Relaxed crystal structures

Bi3Ga5O12 (Ia-3d), relaxed in HSE06:
{"group": "Ia-3d", "cell": {"a": 12.528}, "sites": [["Bi", "24c", 0.125, 0, 0.25], ["Ga", "16a", 0, 0, 0], ["Ga", "24d", 0.375, 0, 0.25], ["O", "96h", 0.0306, 0.0514, 0.6482]]}

Li6TeO6 (R-3), relaxed in HSE06:
{"group": "R-3", "cell": {"a": 5.714, "c": 13.499}, "sites": [["Te", "3a", 0, 0, 0], ["O", "18f", 0.7153, 0.9778, 0.0822], ["Li", "18f", 0.9777, 0.3885, 0.1041]]}
